Relaxed crystal structures

RbYZnS3 (Cmcm), relaxed in r2SCAN+rVV10:
{"group": "Cmcm", "cell": {"a": 3.974, "b": 14.49, "c": 10.508}, "sites": [["Rb", "4c", 0, 0.2591, 0.25], ["Y", "4a", 0, 0, 0], ["Zn", "4c", 0, 0.5403, 0.25], ["S", "4c", 0, 0.9439, 0.25], ["S", "8f", 0, 0.3782, 0.5626]]}

CsYCdTe3 (Cmcm), relaxed in r2SCAN+rVV10:
{"group": "Cmcm", "cell": {"a": 4.499, "b": 16.717, "c": 11.791}, "sites": [["Cs", "4c", 0, 0.2515, 0.25], ["Y", "4a", 0, 0, 0], ["Cd", "4c", 0, 0.5411, 0.25], ["Te", "4c", 0, 0.9358, 0.25], ["Te", "8f", 0, 0.3751, 0.5455]]}

KYCdTe3 (Cmcm), relaxed in r2SCAN+rVV10:
{"group": "Cmcm", "cell": {"a": 4.46, "b": 15.494, "c": 11.728}, "sites": [["K", "4c", 0, 0.2449, 0.25], ["Y", "4a", 0, 0, 0], ["Cd", "4c", 0, 0.5366, 0.25], ["Te", "4c", 0, 0.9225, 0.25], ["Te", "8f", 0, 0.3658, 0.5508]]}

BaYAgSe3 (Cmcm), relaxed in r2SCAN+rVV10:
{"group": "Cmcm", "cell": {"a": 4.252, "b": 14.1, "c": 10.679}, "sites": [["Ba", "4c", 0, 0.2496, 0.25], ["Y", "4a", 0, 0, 0], ["Ag", "4c", 0, 0.5317, 0.25], ["Se", "4c", 0, 0.9213, 0.25], ["Se", "8f", 0, 0.3629, 0.5494]]}

CsYHgTe3 (Cmcm), relaxed in r2SCAN+rVV10:
{"group": "Cmcm", "cell": {"a": 4.481, "b": 16.693, "c": 11.754}, "sites": [["Cs", "4c", 0, 0.2496, 0.25], ["Y", "4a", 0, 0, 0], ["Hg", "4c", 0, 0.5453, 0.25], ["Te", "4c", 0, 0.9355, 0.25], ["Te", "8f", 0, 0.3739, 0.5426]]}

KYZnTe3 (Cmcm), relaxed in r2SCAN+rVV10:
{"group": "Cmcm", "cell": {"a": 4.356, "b": 15.396, "c": 11.595}, "sites": [["K", "4c", 0, 0.249, 0.25], ["Y", "4a", 0, 0, 0], ["Zn", "4c", 0, 0.5369, 0.25], ["Te", "4c", 0, 0.9298, 0.25], ["Te", "8f", 0, 0.3671, 0.562]]}

KYCdTe3 (R3m), relaxed in r2SCAN+rVV10:
{"group": "R3m", "cell": {"a": 4.505, "c": 35.825}, "sites": [["K", "3a", 0, 0, 0.6008], ["Y", "3a", 0, 0, 0.3797], ["Cd", "3a", 0, 0, 0.8374], ["Te", "3a", 0, 0, -0.0012], ["Te", "3a", 0, 0, 0.7591], ["Te", "3a", 0, 0, 0.2018]]}

KYCdTe3 (P63mc), relaxed in r2SCAN+rVV10:
{"group": "P6_3mc", "cell": {"a": 4.503, "c": 23.9}, "sites": [["K", "2b", "1/3", "2/3", 0.403], ["Y", "2a", 0, 0, 0.0714], ["Cd", "2b", "1/3", "2/3", 0.7579], ["Te", "2b", "1/3", "2/3", 0.0001], ["Te", "2b", "1/3", "2/3", 0.6406], ["Te", "2a", 0, 0, 0.3046]]}
